Relaxed crystal structures

Ba6RhPt2 (Pnnm), relaxed in r2SCAN:
{"group": "Pnnm", "cell": {"a": 7.472, "b": 7.839, "c": 13.297}, "sites": [["Ba", "4g", 0.212, 0.3269, 0], ["Ba", "8h", 0.2368, 0.833, 0.1643], ["Rh", "2a", 0, 0, 0], ["Pt", "4f", 0, 0.5, 0.1786]]}

Rh2Pt5 (C2/m), relaxed in r2SCAN:
{"group": "C2/m", "cell": {"a": 8.752, "b": 3.895, "c": 6.197, "beta": 98.12}, "sites": [["Rh", "4i", 0.2834, 0, 0.8585], ["Pt", "2a", 0, 0, 0], ["Pt", "4i", 0.144, 0, 0.4304], ["Pt", "4i", 0.4291, 0, 0.2786]]}

Rh7Pt5 (C2/m), relaxed in r2SCAN:
{"group": "C2/m", "cell": {"a": 14.161, "b": 2.724, "c": 10.146, "beta": 117.76}, "sites": [["Rh", "2a", 0, 0, 0], ["Rh", "4i", 0.1359, 0, 0.7467], ["Rh", "4i", 0.1668, 0, 0.4983], ["Rh", "4i", 0.4728, 0, 0.7488], ["Pt", "2d", 0, 0.5, 0.5], ["Pt", "4i", 0.1951, 0, 0.2531], ["Pt", "4i", 0.3354, 0, 0.0028]]}
